Relaxed structures: Sm on CdTe(110)

The contact is strained to fit the semiconductor's face, in one or more orientations, and the learned potential PET-MAD chose the terminations. DFT then relaxed each cell, with the semiconductor's middle held.

A periodic cell with two interfaces (Cd38Sm58Te41), relaxed in r2SCAN:
137
Lattice="0 6.5606 0 -13.9172 0 0 -1.2631 -3.7122 49.9636" pbc="T T T"
Cd -9.278 0 0
Cd -4.639 0 0
Cd 0 0 0
Te -11.598 1.64 0
Te -6.959 1.64 0
Te -2.32 1.64 0
Cd -11.598 3.28 2.319
Cd -6.959 3.28 2.319
Cd -2.319 3.28 2.319
Te -13.917 4.92 2.319
Te -9.278 4.92 2.319
Te -4.639 4.92 2.319
Cd -13.917 0 4.639
Cd -9.278 0 4.639
Cd -4.639 0 4.639
Te -11.598 1.64 4.639
Te -6.959 1.64 4.639
Te -2.32 1.64 4.639
Te -9.198 4.825 6.817
Cd -11.613 3.338 6.902
Cd -6.759 3.316 6.903
Te -13.956 4.866 6.878
Cd -2.367 3.218 6.987
Te -4.557 5.045 7.096
Cd -9.123 0.164 8.784
Te -6.853 1.792 9.268
Te -11.374 1.884 9.301
Te -2.321 1.656 9.41
Cd -0.661 5.784 9.452
Cd -4.639 0.016 9.61
Cd -12.675 4.995 11.446
Te -9.122 5.464 11.447
Sm -9.074 2.207 11.463
Cd -1.212 3.328 11.642
Cd -12.792 1.467 11.781
Te -4.147 4.999 12.014
Sm -1.433 -0.065 12.406
Te -6.641 1.977 13.312
Sm -6.822 5.371 13.533
Te -10.969 2.895 13.801
Sm -11.073 -0.394 13.864
Te -2.93 1.694 14.784
Te -14.011 -1.098 15.069
Sm -13.843 2.173 15.076
Sm -3.211 4.852 15.236
Sm -8.559 2.312 15.687
Cd -8.588 -0.92 16.197
Sm -5.547 1.02 16.306
Cd -5.96 4.29 16.614
Sm -11.412 4.282 16.672
Te -11.437 1.04 16.927
Sm -0.544 -0.836 18.25
Sm -2.505 2.469 18.176
Sm -3.988 -0.802 18.946
Sm -7.532 -0.79 19.149
Sm -9.246 2.485 19.116
Sm -13.027 2.553 19.192
Sm -5.765 2.531 19.282
Sm -11.1 -0.827 19.494
Sm -2.116 0.762 21.646
Sm -14.345 4.148 21.823
Sm -3.856 3.854 21.851
Sm -5.593 0.534 21.994
Sm -9.104 0.596 22.05
Sm -7.392 3.869 22.043
Sm -12.581 0.677 22.111
Sm -10.827 3.746 22.097
Sm -2.172 -1.364 24.821
Sm -12.658 -1.477 24.92
Sm -9.123 -1.489 24.948
Sm -5.582 -1.464 24.915
Sm -14.404 1.883 24.859
Sm -3.867 1.864 24.867
Sm -10.862 1.799 24.98
Sm -7.352 1.77 24.951
Sm -10.853 3.897 27.821
Sm -7.357 3.876 27.754
Sm -12.598 0.603 27.897
Sm -9.111 0.586 27.925
Sm -5.608 0.591 27.906
Sm -2.147 0.633 27.915
Sm -14.303 3.945 27.902
Sm -3.881 3.931 27.935
Sm -7.304 -0.819 30.624
Sm -14.351 -0.505 30.711
Sm -9.118 2.788 30.699
Sm -10.969 -0.912 30.758
Sm -5.622 2.539 30.826
Sm -2.133 2.73 30.834
Sm -12.542 2.478 30.907
Sm -3.855 -0.66 31.125
Te -6.157 0.537 33.267
Sm -9.263 0.632 33.349
Te -12.275 0.282 33.441
Cd -14.51 2.073 33.606
Sm -7.389 3.736 33.786
Sm -1.065 -1.389 33.93
Sm -11.358 3.801 34.231
Cd -4.172 -1.723 34.283
Sm -3.493 1.733 34.345
Te -9.152 -1.192 35.964
Cd -8.907 2.234 36.119
Sm -6.327 0.216 36.322
Cd -5.796 3.526 36.469
Te -13.603 -1.753 36.646
Sm -14.381 1.624 36.891
Te -3.594 1.465 37.43
Sm -2.917 -1.734 37.483
Te -11.293 1.794 38.05
Sm -11.101 -1.433 38.458
Cd -6.17 -1.6 38.928
Te -7.176 1.318 39.071
Cd -14.718 -0.156 39.512
Cd -1.087 2.808 39.792
Te -8.675 -1.839 40.494
Cd -9.663 2.082 40.454
Te -3.669 -1.947 40.624
Te -12.868 -1.973 40.877
Cd -5.449 2.501 40.899
Te -1.322 1.433 42.832
Cd -8.406 -0.515 43
Te -10.595 1.251 42.982
Cd -3.445 -0.373 43.072
Cd -13.018 -0.281 43.109
Te -5.955 1.025 43.18
Te -12.861 -2.072 45.324
Te -8.222 -2.072 45.324
Te -3.583 -2.072 45.324
Cd -10.541 2.848 45.324
Cd -5.902 2.848 45.324
Cd -1.263 2.848 45.324
Cd -12.861 -0.432 47.644
Cd -8.222 -0.432 47.644
Cd -3.583 -0.432 47.644
Te -10.541 1.208 47.644
Te -5.902 1.208 47.644
Te -1.263 1.208 47.644
